Relaxed point defects in GeMnRh2 (Fm-3m)

Each is one defect in a periodic cell, named by the atoms that it adds and removes. Nearby atoms may have rearranged, and its site needn't be the most stable one. Unless it was free, the lattice is the bulk crystal's, which may come from another functional.

One interstitial H atom (Ge4HMn4Rh8, net moment 18.1 μB), relaxed in r2SCAN with the lattice free:
17
Lattice="0.0001 0.106 -5.8659 6.5117 0.0002 0.0001 0.0002 -5.8659 0.1061" pbc="T T T"
Ge 0.029 -0.045 -5.788
Rh 1.62 -4.363 -4.351
Rh 4.95 -4.363 -4.351
Rh 1.718 -1.43 -4.404
Rh 4.852 -1.43 -4.404
Ge 0.029 -2.814 -3.019
Mn 0.029 0.015 -2.958
Ge 3.285 0.001 -2.972
Mn 3.285 -2.922 -2.911
Rh 1.62 -1.483 -1.471
Rh 4.95 -1.483 -1.471
H 0.029 -4.416 -1.418
Rh 1.753 -4.416 -1.418
Rh 4.817 -4.416 -1.418
Mn 0.029 -2.981 0.017
Ge 3.285 -2.967 0.031
Mn 3.285 -0.044 -0.03
